Relaxed structures: BaCdBiH

Superlattices of BaCdBiH and SrCdBiH were built with (100) interfaces. Each has n planes of Ba and then n of Sr, and n was varied. Indices refer to the conventional cell of the ordered crystal (P4/nmm). Each stands free: its atoms and lattice relaxed, so the two kinds of layer share one in-plane lattice. The two pure crystals are given unstrained, in the same structure.

BaCdBiH (P4/nmm), relaxed in r2SCAN (VASP):
{"group": "P4/nmm", "origin": 2, "cell": {"a": 4.748, "c": 9.408}, "sites": [["Ba", "2c", 0.25, 0.25, 0.6378], ["Bi", "2c", 0.25, 0.25, 0.1995], ["Cd", "2a", 0.25, 0.75, 0], ["H", "2b", 0.25, 0.75, 0.5]]}

BaCdBiH (P4/nmm), relaxed in r2SCAN+D4 (VASP):
{"group": "P4/nmm", "origin": 2, "cell": {"a": 4.735, "c": 9.332}, "sites": [["Ba", "2c", 0.25, 0.25, 0.6373], ["Bi", "2c", 0.25, 0.25, 0.2013], ["Cd", "2a", 0.25, 0.75, 0], ["H", "2b", 0.25, 0.75, 0.5]]}

BaCdBiH (P4/nmm), relaxed in PBEsol+D3(BJ) (SIESTA):
{"group": "P4/nmm", "origin": 2, "cell": {"a": 4.651, "c": 8.601}, "sites": [["Ba", "2c", 0.25, 0.25, 0.6436], ["Bi", "2c", 0.25, 0.25, 0.2153], ["Cd", "2a", 0.25, 0.75, 0], ["H", "2b", 0.25, 0.75, 0.5]]}

BaSrCd2Bi2H2 (P4mm), 1 + 1 superlattice, relaxed in PBEsol (GPAW):
{"group": "P4mm", "cell": {"a": 4.627, "c": 8.984}, "sites": [["Ba", "1b", 0.5, 0.5, 0.637], ["Bi", "1a", 0, 0, 0.7934], ["Bi", "1b", 0.5, 0.5, 0.2155], ["Cd", "2c", 0, 0.5, 0.0048], ["H", "2c", 0, 0.5, 0.4886], ["Sr", "1a", 0, 0, 0.3673]]}

BaSrCd2Bi2H2 (P4mm), 1 + 1 superlattice, relaxed in r2SCAN+D4 (VASP):
{"group": "P4mm", "cell": {"a": 4.651, "c": 9.287}, "sites": [["Ba", "1b", 0.5, 0.5, 0.6343], ["Bi", "1a", 0, 0, 0.798], ["Bi", "1b", 0.5, 0.5, 0.2102], ["Cd", "2c", 0, 0.5, 0.0044], ["H", "2c", 0, 0.5, 0.4896], ["Sr", "1a", 0, 0, 0.3696]]}

BaSrCd2Bi2H2 (P4mm), 1 + 1 superlattice, relaxed in PBEsol+D3(BJ) (SIESTA):
{"group": "P4mm", "cell": {"a": 4.563, "c": 8.624}, "sites": [["Ba", "1b", 0.5, 0.5, 0.641], ["Bi", "1a", 0, 0, 0.7843], ["Bi", "1b", 0.5, 0.5, 0.2243], ["Cd", "2c", 0, 0.5, 0.0049], ["H", "2c", 0, 0.5, 0.4888], ["Sr", "1a", 0, 0, 0.3631]]}

BaSrCd2Bi2H2 (P21/m), 2 + 2 superlattice, relaxed in PBEsol (GPAW):
{"group": "P2_1/m", "cell": {"a": 8.979, "b": 4.633, "c": 9.251, "beta": 90.39}, "sites": [["Ba", "2e", 0.3609, 0.25, 0.6245], ["Bi", "2e", 0.209, 0.75, 0.3663], ["Bi", "2e", 0.2131, 0.75, 0.8764], ["Cd", "2e", 0.0023, 0.75, 0.624], ["Cd", "2e", 0.0031, 0.25, 0.8802], ["H", "2e", 0.4947, 0.25, 0.3628], ["H", "2e", 0.4955, 0.75, 0.1162], ["Sr", "2e", 0.3712, 0.25, 0.1214]]}

SrCdBiH (P4/nmm), relaxed in PBEsol (GPAW) (doubtful: two programs disagree under PBEsol):
{"group": "P4/nmm", "origin": 2, "cell": {"a": 4.54, "c": 8.943}, "sites": [["Bi", "2c", 0.25, 0.25, 0.2165], ["Cd", "2a", 0.25, 0.75, 0], ["H", "2b", 0.25, 0.75, 0.5], ["Sr", "2c", 0.25, 0.25, 0.6292]]}

SrCdBiH (P4/nmm), relaxed in r2SCAN+D4 (VASP):
{"group": "P4/nmm", "origin": 2, "cell": {"a": 4.565, "c": 9.223}, "sites": [["Bi", "2c", 0.25, 0.25, 0.2116], ["Cd", "2a", 0.25, 0.75, 0], ["H", "2b", 0.25, 0.75, 0.5], ["Sr", "2c", 0.25, 0.25, 0.6265]]}

SrCdBiH (P4/nmm), relaxed in PBEsol+D3(BJ) (SIESTA):
{"group": "P4/nmm", "origin": 2, "cell": {"a": 4.477, "c": 8.603}, "sites": [["Bi", "2c", 0.25, 0.25, 0.2253], ["Cd", "2a", 0.25, 0.75, 0], ["H", "2b", 0.25, 0.75, 0.5], ["Sr", "2c", 0.25, 0.25, 0.6343]]}
